Relaxed structures from a DFT study of the (201)[010] symmetric tilt grain boundary in C11b WSi2

They can include metastable forms and reference structures, such as a clean host or a free molecule. Learned potentials proposed many of the starting structures, and made any amorphous part.

One form of the boundary (68 Si and 34 W atoms), relaxed in r2SCAN:
102
Lattice="3.2116 0 0 0 15.9345 0 0 0 27.5802" pbc="T T T"
Si 0 4.42 0.323
Si 1.606 13.623 0.468
W 0 6.963 0.844
Si 1.606 0.257 1.002
Si 0 9.504 1.341
W 1.606 2.831 1.569
Si 0 12.015 1.814
Si 1.606 5.378 2.199
W 0 14.575 2.278
Si 1.606 7.906 2.7
Si 0 1.24 2.84
W 1.606 10.46 3.162
Si 0 3.804 3.526
Si 1.606 13.012 3.636
Si 1.606 15.58 3.941
W 0 6.332 4.018
W 1.606 2.153 4.574
Si 0 8.846 4.567
Si 0 11.449 4.982
Si 1.606 4.727 5.37
W 0 13.976 5.425
Si 1.606 7.29 6.033
Si 1.606 15.88 6.184
W 1.606 9.889 6.278
Si 0 1.937 6.462
Si 1.606 12.532 6.699
W 1.606 3.476 7.573
Si 0 10.298 8.122
Si 0 13.961 8.144
W 0 7.852 8.224
Si 1.606 0.937 8.258
Si 0 5.208 8.603
W 1.606 11.865 9.12
Si 0 2.621 9.349
Si 1.606 9.257 9.654
W 0 0.045 9.992
Si 1.606 6.753 10.017
Si 0 13.452 10.491
W 1.606 4.247 10.614
Si 0 10.894 10.959
Si 1.606 1.654 11.167
W 0 8.336 11.458
Si 1.606 15.023 11.702
Si 0 5.808 11.912
W 1.606 12.457 12.259
Si 0 3.291 12.441
Si 1.606 9.907 12.797
W 0 0.704 13
Si 1.606 7.393 13.284
Si 0 14.051 13.554
W 1.606 4.858 13.775
Si 0 11.514 14.113
Si 1.606 2.312 14.259
W 0 8.971 14.634
Si 1.606 15.677 14.792
Si 0 6.431 15.131
W 1.606 13.103 15.359
Si 0 3.92 15.604
Si 1.606 10.556 15.989
W 0 1.359 16.068
Si 1.606 8.028 16.49
Si 0 14.695 16.63
W 1.606 5.474 16.952
Si 0 12.13 17.316
Si 1.606 2.923 17.426
Si 1.606 0.354 17.731
W 0 9.603 17.808
Si 0 7.088 18.357
W 1.606 13.781 18.364
Si 0 4.486 18.772
W 0 1.958 19.216
Si 1.606 11.207 19.161
Si 1.606 8.645 19.823
Si 1.606 0.054 19.975
W 1.606 6.045 20.068
Si 0 13.998 20.253
Si 1.606 3.402 20.489
W 1.606 12.458 21.363
Si 0 1.973 21.935
Si 0 5.636 21.912
W 0 8.083 22.014
Si 1.606 14.997 22.048
Si 0 10.727 22.393
W 1.606 4.07 22.91
Si 0 13.313 23.139
Si 1.606 6.678 23.444
Si 1.606 9.182 23.807
W 0 15.89 23.782
Si 0 2.482 24.281
W 1.606 11.688 24.404
Si 0 5.041 24.749
Si 1.606 14.28 24.958
W 0 7.599 25.248
Si 1.606 0.912 25.492
Si 0 10.127 25.702
W 1.606 3.477 26.049
Si 0 12.643 26.231
Si 1.606 6.028 26.587
W 0 15.231 26.79
Si 1.606 8.542 27.074
Si 0 1.884 27.344
W 1.606 11.076 27.565

One form of the boundary (68 Si and 34 W atoms), relaxed in r2SCAN:
102
Lattice="3.2116 0 0 0 15.9345 0 0 0 27.421" pbc="T T T"
Si 2.409 0.493 0.213
W 0.803 9.71 0.511
Si 2.409 3.06 0.762
Si 0.803 12.236 1.024
W 2.409 5.592 1.298
Si 0.803 14.784 1.483
Si 2.409 8.135 1.871
W 0.803 1.443 1.996
Si 2.409 10.647 2.408
Si 0.803 4.023 2.618
W 2.409 13.192 2.837
Si 0.803 6.537 3.197
Si 2.409 15.755 3.221
W 0.803 9.095 3.644
Si 2.409 2.455 3.875
Si 0.803 11.646 4.223
W 2.409 4.925 4.49
Si 0.803 14.165 4.589
W 0.803 0.828 4.916
Si 2.409 7.631 4.983
Si 0.803 3.392 6.175
Si 0.803 6.011 6.175
Si 0.803 10.18 6.175
W 2.409 12.748 6.175
Si 2.409 15.284 6.175
W 0.803 0.828 7.433
Si 2.409 7.631 7.366
Si 0.803 14.165 7.76
W 2.409 4.925 7.859
Si 0.803 11.646 8.126
Si 2.409 2.455 8.475
W 0.803 9.095 8.706
Si 2.409 15.755 9.128
Si 0.803 6.537 9.153
W 2.409 13.192 9.513
Si 0.803 4.023 9.732
Si 2.409 10.647 9.942
W 0.803 1.443 10.353
Si 2.409 8.135 10.478
Si 0.803 14.784 10.866
W 2.409 5.592 11.052
Si 0.803 12.236 11.325
Si 2.409 3.06 11.588
W 0.803 9.71 11.838
Si 2.409 0.493 12.136
Si 0.803 7.171 12.373
W 2.409 13.839 12.645
Si 0.803 4.664 12.894
Si 2.409 11.27 13.166
W 0.803 2.096 13.415
Si 2.409 8.764 13.687
Si 0.803 15.441 13.924
W 2.409 6.225 14.222
Si 0.803 12.875 14.472
Si 2.409 3.698 14.734
W 0.803 10.343 15.008
Si 2.409 1.15 15.194
Si 0.803 7.8 15.581
W 2.409 14.492 15.707
Si 0.803 5.287 16.118
Si 2.409 11.912 16.328
W 0.803 2.743 16.547
Si 0.803 0.18 16.932
Si 2.409 9.397 16.907
W 2.409 6.84 17.354
Si 0.803 13.479 17.585
Si 2.409 4.288 17.934
W 0.803 11.009 18.201
Si 2.409 1.769 18.3
W 2.409 15.107 18.627
Si 0.803 8.303 18.693
Si 0.803 0.65 19.885
W 0.803 3.186 19.885
Si 2.409 5.755 19.885
Si 2.409 9.924 19.885
Si 2.409 12.542 19.885
Si 0.803 8.303 21.077
W 2.409 15.107 21.143
Si 2.409 1.769 21.47
W 0.803 11.009 21.569
Si 2.409 4.288 21.837
Si 0.803 13.479 22.185
W 2.409 6.84 22.416
Si 0.803 0.18 22.839
Si 2.409 9.397 22.863
W 0.803 2.743 23.223
Si 2.409 11.912 23.442
Si 0.803 5.287 23.652
W 2.409 14.492 24.063
Si 0.803 7.8 24.189
Si 2.409 1.15 24.577
W 0.803 10.343 24.762
Si 2.409 3.698 25.036
Si 0.803 12.875 25.298
W 2.409 6.225 25.549
Si 0.803 15.441 25.847
Si 2.409 8.764 26.084
W 0.803 2.096 26.355
Si 2.409 11.27 26.605
Si 0.803 4.664 26.876
W 2.409 13.839 27.126
Si 0.803 7.171 27.397

One form of the boundary (68 Si and 34 W atoms), relaxed in r2SCAN:
102
Lattice="3.2116 0 0 0 15.9345 0 0 0 27.5972" pbc="T T T"
W 1.606 12.807 0.035
Si 0 6.076 0.277
Si 1.606 15.346 0.524
W 0 8.655 0.808
Si 1.606 1.921 1.02
Si 0 11.242 1.361
W 1.606 4.479 1.558
Si 0 13.76 1.888
Si 1.606 7.047 2.115
W 0 0.351 2.358
Si 1.606 9.606 2.642
Si 0 2.911 2.865
W 1.606 12.197 3.2
Si 0 5.472 3.331
W 0 8.011 3.822
Si 1.606 14.713 3.793
Si 1.606 1.269 4.172
Si 0 10.577 4.453
W 1.606 3.882 4.702
Si 0 13.155 5.136
Si 1.606 8.888 5.544
W 0 15.785 5.594
Si 0 2.306 5.702
Si 0 5.977 5.674
W 1.606 11.429 6.285
Si 1.606 4.555 7.126
Si 0 9.773 7.325
W 1.606 1.92 7.545
Si 1.606 7.876 7.612
Si 1.606 15.239 7.863
Si 0 12.285 8.154
W 0 6.013 8.39
Si 0 3.482 8.839
W 1.606 10.151 9.21
Si 0 0.88 9.254
W 0 14.319 9.814
Si 1.606 7.635 9.863
Si 1.606 5.056 10.182
Si 0 11.775 10.457
W 1.606 2.511 10.663
Si 0 9.217 10.966
Si 1.606 15.883 11.099
W 0 6.631 11.533
Si 1.606 13.378 11.603
Si 0 4.062 12
W 1.606 10.809 12.255
Si 0 1.548 12.475
Si 1.606 8.236 12.817
W 0 14.944 12.982
Si 1.606 5.674 13.344
Si 0 12.408 13.512
W 1.606 3.127 13.834
Si 0 9.859 14.076
Si 1.606 0.588 14.323
W 0 7.28 14.607
Si 1.606 14.013 14.818
Si 0 4.693 15.159
W 1.606 11.456 15.357
Si 0 2.175 15.687
Si 1.606 8.888 15.913
W 0 15.583 16.157
Si 1.606 6.329 16.441
Si 0 13.024 16.663
W 1.606 3.738 16.999
Si 0 10.462 17.13
Si 1.606 1.221 17.592
W 0 7.924 17.621
Si 1.606 14.666 17.97
Si 0 5.357 18.251
W 1.606 12.053 18.5
Si 0 2.78 18.934
Si 1.606 7.046 19.342
W 0 0.149 19.392
Si 0 9.958 19.472
Si 0 13.629 19.501
W 1.606 4.506 20.083
Si 1.606 11.38 20.925
Si 0 6.161 21.123
W 1.606 14.014 21.343
Si 1.606 8.059 21.411
Si 1.606 0.695 21.662
Si 0 3.649 21.953
W 0 9.921 22.188
Si 0 12.452 22.637
W 1.606 5.784 23.009
Si 0 15.054 23.052
W 0 1.616 23.612
Si 1.606 8.3 23.661
Si 1.606 10.879 23.98
Si 0 4.159 24.255
W 1.606 13.424 24.461
Si 0 6.717 24.764
Si 1.606 0.051 24.898
W 0 9.303 25.331
Si 1.606 2.557 25.402
Si 0 11.872 25.798
W 1.606 5.125 26.054
Si 0 14.386 26.273
Si 1.606 7.699 26.615
W 0 0.991 26.78
Si 1.606 10.261 27.143
Si 0 3.527 27.31

One form of the boundary (132 Si and 66 W atoms), relaxed in r2SCAN:
198
Lattice="6.4232 0 0 0 15.9345 0 0 0 26.9589" pbc="T T T"
Si 0.803 2.101 0.192
Si 4.014 2.095 0.188
W 2.407 11.358 0.456
W 5.622 11.356 0.481
Si 0.804 4.624 0.716
Si 4.014 4.626 0.715
Si 2.409 13.917 0.987
Si 5.62 13.917 0.999
W 0.805 7.199 1.263
W 4.012 7.198 1.267
Si 2.41 0.486 1.513
Si 5.619 0.491 1.506
Si 0.806 9.781 1.777
Si 4.011 9.781 1.776
W 2.408 3.051 2.027
W 5.621 3.054 2.034
Si 0.812 12.322 2.305
Si 4.006 12.321 2.304
Si 2.409 5.599 2.541
Si 5.62 5.598 2.536
W 0.801 14.85 2.844
W 4.016 14.849 2.851
Si 5.62 8.156 3.044
Si 2.409 8.162 3.086
Si 0.806 1.444 3.343
Si 4.012 1.444 3.343
W 2.409 10.711 3.582
W 5.62 10.727 3.607
Si 0.807 4.003 3.855
Si 4.011 4.003 3.855
Si 2.409 13.3 4.172
Si 5.62 13.293 4.229
W 0.804 6.558 4.381
W 4.014 6.559 4.382
Si 2.409 15.798 4.805
Si 5.62 15.818 4.761
Si 0.718 9.177 4.928
Si 4.099 9.177 4.928
W 2.409 2.424 5.119
W 5.621 2.432 5.123
Si 0.834 11.722 5.37
Si 3.983 11.722 5.371
Si 2.409 4.798 5.675
Si 5.619 4.817 5.68
Si 2.409 7.626 6.045
W 0.792 14.21 6.014
W 4.025 14.209 6.017
Si 5.621 7.555 6.069
Si 0.794 1.064 6.488
Si 4.024 1.066 6.49
W 2.408 10.136 6.593
Si 0.814 5.999 7.214
Si 4.004 6 7.214
Si 2.408 12.63 7.32
W 0.809 3.465 7.528
W 4.009 3.468 7.524
Si 0.441 9.507 7.796
Si 4.376 9.506 7.795
Si 5.621 13.663 8.092
Si 0.947 15.455 8.266
Si 3.871 15.456 8.266
W 2.408 7.528 8.548
W 5.621 7.487 8.569
Si 2.409 4.922 8.953
Si 5.621 4.901 8.959
W 0.834 11.571 9.211
W 3.984 11.571 9.21
Si 2.409 2.296 9.31
Si 5.62 2.276 9.284
Si 0.843 9.088 9.997
Si 3.974 9.088 9.997
W 5.62 15.695 10.069
W 2.409 15.771 10.178
Si 0.82 6.495 10.307
Si 3.997 6.495 10.307
Si 2.409 13.245 10.442
Si 5.62 13.167 10.477
W 0.799 3.944 10.774
W 4.018 3.942 10.768
Si 2.409 10.739 11.024
Si 5.62 10.704 11.035
Si 0.784 1.408 11.253
Si 4.033 1.408 11.252
W 5.621 8.089 11.639
W 2.409 8.081 11.664
Si 0.797 14.769 11.826
Si 4.02 14.77 11.827
Si 2.409 5.505 12.117
Si 5.62 5.511 12.11
W 0.806 12.236 12.381
W 4.011 12.237 12.38
Si 2.409 2.981 12.597
Si 5.621 2.986 12.601
Si 0.803 9.699 12.921
Si 4.014 9.699 12.918
W 5.621 0.45 13.16
W 2.408 0.457 13.19
Si 0.8 7.129 13.449
Si 4.017 7.128 13.451
Si 2.409 13.84 13.668
Si 5.62 13.834 13.671
W 4.016 4.577 13.936
W 0.801 4.579 13.961
Si 2.409 11.309 14.194
Si 5.62 11.311 14.195
Si 0.803 2.018 14.479
Si 4.014 2.018 14.466
W 2.411 8.736 14.747
W 5.618 8.735 14.743
Si 0.804 15.443 14.985
Si 4.014 15.448 14.992
Si 2.412 6.153 15.255
Si 5.617 6.153 15.256
W 0.803 12.881 15.514
W 4.015 12.884 15.507
Si 2.418 3.613 15.783
Si 5.612 3.613 15.784
Si 0.803 10.336 16.016
Si 4.014 10.336 16.02
W 2.407 1.086 16.331
W 5.622 1.084 16.323
Si 0.803 7.779 16.523
Si 4.015 7.773 16.565
Si 2.412 14.49 16.822
Si 5.617 14.49 16.822
W 0.803 5.207 17.086
W 4.015 5.223 17.061
Si 2.413 11.932 17.335
Si 5.616 11.932 17.334
Si 0.803 2.642 17.709
Si 4.015 2.634 17.651
W 2.41 9.376 17.861
W 5.619 9.376 17.861
Si 0.803 0.117 18.24
Si 4.014 0.136 18.284
Si 2.324 6.758 18.407
Si 5.705 6.758 18.407
W 0.803 13.502 18.602
W 4.015 13.51 18.598
Si 2.44 4.212 18.85
Si 5.59 4.212 18.85
Si 0.804 11.117 19.16
Si 4.014 11.136 19.155
W 2.398 1.726 19.496
W 5.631 1.724 19.494
Si 4.015 8.309 19.525
Si 0.803 8.379 19.549
Si 2.399 14.869 19.97
Si 5.63 14.87 19.968
W 4.015 5.798 20.073
Si 2.42 9.935 20.693
Si 5.609 9.936 20.694
Si 4.015 3.305 20.799
W 2.415 12.466 21.004
W 5.614 12.469 21.007
Si 2.048 6.428 21.275
Si 5.982 6.427 21.275
Si 0.803 2.271 21.572
Si 2.552 0.479 21.746
Si 5.476 0.48 21.746
W 0.803 8.447 22.048
W 4.015 8.407 22.027
Si 0.803 11.034 22.438
Si 4.014 11.013 22.432
W 2.439 4.363 22.689
W 5.59 4.364 22.691
Si 4.014 13.639 22.79
Si 0.803 13.659 22.763
W 0.803 0.24 23.549
Si 2.449 6.847 23.476
Si 5.58 6.846 23.477
W 4.015 0.164 23.658
Si 2.426 9.439 23.786
Si 5.603 9.439 23.786
Si 4.014 2.69 23.921
Si 0.803 2.767 23.957
W 2.405 11.992 24.247
W 5.624 11.991 24.254
Si 0.803 5.23 24.515
Si 4.014 5.196 24.504
Si 2.39 14.526 24.732
Si 5.639 14.527 24.732
W 0.803 7.845 25.119
W 4.015 7.854 25.143
Si 2.403 1.164 25.306
Si 5.626 1.166 25.305
Si 0.803 10.424 25.589
Si 4.014 10.43 25.597
W 2.412 3.698 25.86
W 5.617 3.698 25.861
Si 0.802 12.948 26.081
Si 4.015 12.954 26.076
Si 2.409 6.235 26.398
Si 5.62 6.235 26.4
W 0.802 15.485 26.639
W 4.015 15.477 26.669
Si 2.406 8.806 26.931
Si 5.623 8.806 26.928

One form of the boundary (68 Si and 34 W atoms), relaxed in r2SCAN:
102
Lattice="3.2116 0 0 0 15.9345 0 0 0 27.1307" pbc="T T T"
Si 0 5.244 0.01
Si 1.606 14.522 0.373
W 0 7.795 0.499
Si 1.606 1.107 0.894
Si 0 10.357 1.034
W 1.606 3.663 1.358
Si 0 12.914 1.624
Si 1.606 6.212 1.836
W 0 15.455 2.243
Si 1.606 8.741 2.314
Si 0 2.084 2.71
W 1.606 11.319 2.846
Si 0 4.643 3.166
W 0 7.168 3.623
Si 1.606 13.881 3.604
Si 1.606 0.421 4.115
Si 0 9.642 4.089
W 1.606 3.104 4.501
Si 0 12.236 4.616
Si 1.606 5.709 5.021
W 0 14.755 5.557
Si 1.606 8.073 5.654
W 1.606 10.555 5.749
Si 0 1.451 5.816
Si 0 4.207 6.225
Si 0 12.174 6.899
Si 0 9.419 7.308
W 1.606 2.587 7.375
Si 1.606 0.105 7.469
W 0 6.788 7.567
Si 1.606 13.676 8.103
Si 0 4.269 8.508
W 1.606 11.072 8.623
Si 0 1.675 9.034
Si 1.606 8.389 9.008
Si 1.606 5.914 9.519
W 0 15.135 9.501
Si 0 12.61 9.957
W 1.606 3.352 10.278
Si 0 10.051 10.413
Si 1.606 0.774 10.81
W 0 7.488 10.881
Si 1.606 14.18 11.287
Si 0 4.947 11.5
W 1.606 11.63 11.766
Si 0 2.389 12.09
Si 1.606 9.074 12.23
W 0 15.762 12.625
Si 1.606 6.555 12.75
Si 0 13.212 13.113
W 1.606 3.984 13.345
Si 0 10.69 13.576
Si 1.606 1.412 13.939
W 0 8.139 14.064
Si 1.606 14.827 14.459
Si 0 5.578 14.599
W 1.606 12.272 14.923
Si 0 3.02 15.189
Si 1.606 9.722 15.402
W 0 0.479 15.808
Si 1.606 7.193 15.879
Si 0 13.85 16.276
W 1.606 4.615 16.411
Si 0 11.292 16.732
Si 1.606 2.053 17.17
W 0 8.767 17.188
Si 0 6.292 17.655
Si 1.606 15.513 17.681
W 1.606 12.83 18.066
Si 0 3.698 18.181
Si 1.606 10.225 18.586
W 0 1.18 19.122
Si 1.606 7.862 19.22
W 1.606 5.38 19.314
Si 0 14.483 19.381
Si 0 11.728 19.79
Si 0 3.76 20.464
Si 0 6.516 20.873
W 1.606 13.347 20.94
Si 1.606 15.829 21.035
W 0 9.147 21.132
Si 1.606 2.258 21.668
Si 0 11.666 22.073
W 1.606 4.863 22.188
Si 1.606 7.546 22.574
Si 0 14.259 22.6
W 0 0.8 23.066
Si 1.606 10.02 23.085
Si 0 3.325 23.523
W 1.606 12.583 23.844
Si 0 5.883 23.979
W 0 8.447 24.446
Si 1.606 15.161 24.375
Si 1.606 1.755 24.853
Si 0 10.987 25.065
W 1.606 4.304 25.331
Si 0 13.545 25.655
Si 1.606 6.86 25.795
W 0 0.172 26.19
Si 1.606 9.379 26.316
Si 0 2.723 26.679
W 1.606 11.951 26.91

The cleaved cell (68 Si and 34 W atoms), relaxed in r2SCAN:
102
Lattice="3.2116 0 0 0 15.9345 0 0 0 40.421" pbc="T T F"
Si 0.804 6.002 6.437
W 0.804 0.71 7.501
Si 2.41 7.567 7.738
Si 0.804 14.238 7.908
W 2.41 5.047 8.207
Si 0.804 11.616 8.474
Si 2.41 2.427 8.591
W 0.804 9.115 9.002
Si 2.41 15.756 9.126
Si 0.804 6.549 9.46
W 2.41 13.222 9.73
Si 0.804 3.998 9.907
Si 2.41 10.671 10.206
W 0.804 1.46 10.476
Si 2.41 8.139 10.768
Si 0.804 14.822 11.002
W 2.41 5.591 11.312
Si 0.804 12.256 11.537
Si 2.41 3.051 11.765
W 0.804 9.718 12.095
Si 2.41 0.509 12.286
Si 0.804 7.164 12.622
W 2.41 13.861 12.824
Si 0.804 4.65 13.113
Si 2.41 11.287 13.392
W 0.804 2.09 13.602
Si 2.41 8.764 13.932
Si 0.804 15.457 14.097
W 2.41 6.221 14.456
Si 0.804 12.892 14.663
Si 2.41 3.693 14.94
W 0.804 10.353 15.23
Si 2.41 1.149 15.382
Si 0.804 7.802 15.806
W 2.41 14.5 15.898
Si 0.804 5.282 16.335
Si 2.41 11.925 16.536
W 0.804 2.738 16.749
Si 0.804 0.181 17.126
Si 2.41 9.403 17.127
W 2.41 6.839 17.573
Si 0.804 13.491 17.776
Si 2.41 4.283 18.141
W 0.804 11.023 18.412
Si 2.41 1.765 18.501
W 2.41 15.111 18.828
Si 0.804 8.307 18.905
Si 0.804 0.648 20.089
W 0.804 3.183 20.09
Si 2.41 5.753 20.091
Si 2.41 9.928 20.092
Si 2.41 12.546 20.09
Si 0.804 8.305 21.28
W 2.41 15.106 21.35
Si 2.41 1.767 21.675
W 0.804 11.017 21.772
Si 2.41 4.285 22.039
Si 0.804 13.483 22.4
W 2.41 6.838 22.613
Si 0.804 0.181 23.048
Si 2.41 9.397 23.061
W 0.804 2.738 23.426
Si 2.41 11.915 23.645
Si 0.804 5.282 23.85
W 2.41 14.496 24.272
Si 0.804 7.798 24.384
Si 2.41 1.151 24.789
W 0.804 10.345 24.958
Si 2.41 3.694 25.241
Si 0.804 12.883 25.507
W 2.41 6.22 25.735
Si 0.804 15.458 26.067
Si 2.41 8.757 26.269
W 0.804 2.093 26.566
Si 2.41 11.279 26.794
Si 0.804 4.651 27.071
W 2.41 13.86 27.33
Si 0.804 7.163 27.582
Si 2.41 0.506 27.879
W 0.804 9.71 28.107
Si 2.41 3.046 28.405
Si 0.804 12.259 28.62
W 2.41 5.581 28.887
Si 0.804 14.837 29.147
Si 2.41 8.116 29.474
W 0.804 1.437 29.676
Si 2.41 10.629 29.961
Si 0.804 3.996 30.249
W 2.41 13.237 30.408
Si 0.804 6.526 30.796
Si 2.41 15.787 31.013
W 0.804 9.077 31.264
Si 2.41 2.399 31.579
Si 0.804 11.695 31.604
W 2.41 4.953 31.985
Si 0.804 14.191 32.342
Si 2.41 7.472 32.478
W 0.804 0.811 32.75
Si 0.804 3.382 33.267
W 2.41 12.602 33.449
Si 0.804 10.558 33.545
Si 2.41 15.136 33.984

The cleaved cell (68 Si and 34 W atoms, net moment 0.7 μB), relaxed in r2SCAN:
102
Lattice="3.2116 0 0 0 15.9345 0 0 0 40.421" pbc="T T F"
Si 0.804 5.626 6.294
Si 0.804 3.354 6.985
W 0.804 0.864 7.634
Si 2.41 7.505 7.906
Si 0.804 14.309 8.039
W 2.41 4.988 8.396
Si 0.804 11.595 8.587
Si 2.41 2.441 8.77
W 0.804 9.084 9.128
Si 2.41 15.808 9.275
Si 0.804 6.542 9.626
W 2.41 13.226 9.827
Si 0.804 3.995 10.126
Si 2.41 10.667 10.328
W 0.804 1.452 10.664
Si 2.41 8.144 10.905
Si 0.804 14.826 11.127
W 2.41 5.594 11.486
Si 0.804 12.266 11.654
Si 2.41 3.047 11.951
W 0.804 9.725 12.232
Si 2.41 0.502 12.443
Si 0.804 7.177 12.774
W 2.41 13.861 12.967
Si 0.804 4.652 13.285
Si 2.41 11.298 13.524
W 0.804 2.093 13.776
Si 2.41 8.778 14.074
Si 0.804 15.454 14.246
W 2.41 6.23 14.615
Si 0.804 12.896 14.803
Si 2.41 3.696 15.105
W 0.804 10.361 15.376
Si 2.41 1.148 15.545
Si 0.804 7.812 15.956
W 2.41 14.5 16.054
Si 0.804 5.288 16.494
Si 2.41 11.931 16.681
W 0.804 2.743 16.915
Si 0.804 0.183 17.283
Si 2.41 9.412 17.272
W 2.41 6.847 17.726
Si 0.804 13.495 17.926
Si 2.41 4.289 18.299
W 0.804 11.028 18.564
Si 2.41 1.769 18.66
W 2.41 15.113 18.986
Si 0.804 8.317 19.055
Si 0.804 0.652 20.246
W 0.804 3.187 20.25
Si 2.41 5.758 20.246
Si 2.41 9.934 20.243
Si 2.41 12.55 20.237
Si 0.804 8.309 21.431
W 2.41 15.11 21.508
Si 2.41 1.77 21.832
W 0.804 11.022 21.925
Si 2.41 4.287 22.194
Si 0.804 13.489 22.556
W 2.41 6.841 22.765
Si 0.804 0.186 23.205
Si 2.41 9.401 23.211
W 0.804 2.74 23.587
Si 2.41 11.919 23.797
Si 0.804 5.284 24.003
W 2.41 14.5 24.43
Si 0.804 7.801 24.533
Si 2.41 1.156 24.949
W 0.804 10.349 25.11
Si 2.41 3.696 25.4
Si 0.804 12.888 25.659
W 2.41 6.222 25.889
Si 0.804 15.464 26.224
Si 2.41 8.759 26.415
W 0.804 2.095 26.73
Si 2.41 11.283 26.943
Si 0.804 4.651 27.226
W 2.41 13.865 27.486
Si 0.804 7.163 27.729
Si 2.41 0.515 28.039
W 0.804 9.712 28.255
Si 2.41 3.054 28.577
Si 0.804 12.264 28.769
W 2.41 5.586 29.034
Si 0.804 14.841 29.3
Si 2.41 8.121 29.609
W 0.804 1.446 29.841
Si 2.41 10.633 30.107
Si 0.804 3.984 30.444
W 2.41 13.235 30.554
Si 0.804 6.532 30.93
Si 2.41 15.792 31.156
W 0.804 9.085 31.41
Si 0.804 11.698 31.75
Si 2.41 2.445 31.77
W 2.41 5.009 32.088
Si 0.804 14.195 32.488
Si 2.41 7.462 32.615
W 0.804 0.74 32.9
W 2.41 12.596 33.591
Si 0.804 10.543 33.68
Si 2.41 15.115 34.127
